Relaxed structures: R-3c LaAlO3(0001) on Cmc21 Si2N2O(110)

2 cells of LaAlO3(0001) on 2 of Si2N2O(110), with [2-1-10] along [1-10]; the film is strained by +4.7% and −2.5% in the plane and −0.2% along its normal. The learned potential PET-MAD placed the film on the substrate, for up to three pairs of terminations. DFT then relaxed up to 6 Å on each side of the interface, with the rest of the substrate held and the rest of the film rigid, and the same atoms of each slab alone.

The strained slab of R-3c LaAlO3(0001) alone (18 Al, 18 La and 54 O atoms), relaxed in r2SCAN+rVV10:
90
Lattice="0 5.2174 0 -9.6977 0 0 0 0 33.6" pbc="T T F"
O -9.681 1.919 6.795
La -2.219 2.144 6.986
O -2.288 4.53 7.218
O -4.371 1.123 7.331
Al -3.792 4.865 8.228
Al -8.894 2.035 8.299
O -8.224 0.638 9.128
La -5.551 2.048 9.102
O -7.865 3.222 9.1
O -3.374 3.2 9.109
O -0.768 2.237 9.249
O -5.48 4.715 9.17
La -0.791 4.707 9.273
O -2.916 0.59 9.479
Al -7.196 4.647 10.127
Al -2.393 2.1 10.342
O -6.561 0.849 11.262
O -1.794 3.569 11.305
O -8.878 4.523 11.334
La -8.804 2.046 11.415
O -4.02 1.973 11.395
O -6.346 3.466 11.389
La -4.095 4.646 11.387
O -1.367 0.971 11.483
Al -5.651 2.06 12.426
Al -0.812 4.688 12.46
O -5.024 0.637 13.505
La -2.449 2.077 13.541
O -7.289 2.186 13.543
O -0.176 3.246 13.505
La -7.297 4.686 13.541
O -2.44 4.795 13.543
O -9.56 0.641 13.573
O -4.711 3.249 13.573
Al -8.911 2.057 14.627
Al -4.062 4.665 14.627
O -7.946 0.866 15.748
O -3.409 0.864 15.677
O -0.831 1.926 15.711
La -5.683 2.035 15.713
O -8.258 3.473 15.677
O -3.097 3.475 15.748
O -5.68 4.534 15.711
La -0.834 4.644 15.713
Al -2.446 2.056 16.799
Al -7.295 4.665 16.799
O -1.792 0.637 17.85
O -6.641 3.246 17.85
O -6.327 0.641 17.918
La -8.914 2.077 17.886
O -4.056 2.186 17.888
O -1.478 3.249 17.918
La -4.065 4.686 17.886
O -8.905 4.795 17.888
Al -5.678 2.057 18.972
Al -0.829 4.665 18.972
O -0.176 0.864 20.022
O -5.025 3.473 20.022
O -4.713 0.866 20.093
O -7.296 1.926 20.056
La -2.45 2.035 20.058
O -9.562 3.475 20.093
O -2.447 4.534 20.056
La -7.299 4.644 20.058
Al -8.928 2.035 21.134
Al -4.091 4.663 21.169
O -8.373 0.538 22.116
La -5.644 2.079 22.206
O -3.397 3.256 22.201
La -0.947 4.681 22.166
O -5.72 4.751 22.194
O -3.174 0.658 22.322
O -0.858 2.198 22.255
O -7.946 3.156 22.284
Al -7.347 4.621 23.245
Al -2.552 2.076 23.469
O -6.827 0.904 24.127
La -8.953 2.008 24.301
O -4.262 2 24.421
O -8.968 4.489 24.36
O -1.515 0.873 24.466
O -6.367 3.52 24.477
O -1.889 3.503 24.478
La -4.197 4.68 24.49
Al -0.867 4.682 25.291
Al -5.945 1.856 25.37
O -5.358 0.373 26.264
O -7.444 2.21 26.381
La -7.554 4.585 26.547
O -0.108 4.757 26.808
